Tetragonal SrCaCd from first principles

This crystal was derived from SrMgZn (P4/nmm; itself a constructed crystal) by replacing Mg by Ca, then replacing Zn by Cd.

Method
The geometry is from r2SCAN (our DFT code, 500 eV cutoff) under symmetry constraints. Values from the hybrid HSE06 (our DFT code), PBEsol (our DFT code) and the machine-learned potential PET-MAD-S 1.6 follow a separate relaxation.

Computing times, on virtual CPUs of a shared Intel Xeon server
Method | k-points | One run
r2SCAN (our DFT code) | 7×7×4 | 70 s on 1 CPU
r2SCAN (GPAW) | 7×7×4 | not given
PBEsol (our DFT code) | 7×7×4 | 46 s on 1 CPU
r2SCAN+D3(BJ) (our DFT code) | 7×7×4 | 39 s on 1 CPU
mBEEF (VASP) | 7×7×4 | not given
HSEsol (our DFT code) | 6×6×3 | 57 s on 4 CPUs
HSE06 (our DFT code) | 6×6×3 | 66 s on 4 CPUs
PET-MAD-S 1.6 | n/a | under 1 s on 1 CPU
One run is the wall time to compute the 6-atom cell from scratch, at fixed geometry with those k-points, plus any analysis of its bands, orbitals and charges, which differs between methods.

HSE06 tends to make a metal's bands too wide and its moments too large, so a GGA is often nearer to measurement. The density of states is a broadened average over interpolated bands, and can be 20% or more from the value at the Fermi level itself.

Structure
{"space_group": "P4/nmm (No. 129, origin choice 1)", "abc_angstrom": [5.042, 5.042, 8.878], "angles": [90, 90, 90], "sites": [["Ca", "2a", 0, 0, 0], ["Cd", "2c", 0, 0.5, 0.2418], ["Sr", "2c", 0.5, 0, 0.3627]]}

Properties
Property | Method and value
Formation energy (eV/atom) | r2SCAN gives −0.227, HSE06 gives −0.194, PBEsol gives −0.199, PET-MAD-S 1.6 gives −0.229
Volume per atom (Å³) | r2SCAN gives 37.62, HSE06 gives 38.87, PBEsol gives 35.88, PET-MAD-S 1.6 gives 37.01
Bulk modulus (GPa) | HSE06 gives 20, PBEsol gives 23, PET-MAD-S 1.6 gives 21
Density of states at E_F (states/eV per atom) | r2SCAN gives 0.98, HSE06 gives 0.82, PBEsol gives 1.10
Highest phonon at Γ (cm⁻¹) | r2SCAN gives 203, HSE06 gives 200, PBEsol gives 204, PET-MAD-S 1.6 gives 203

It has no band gap in r2SCAN. It has none in HSEsol or HSE06 either.

Stability
At 0 K, r2SCAN finds no imaginary vibration at the zone centre.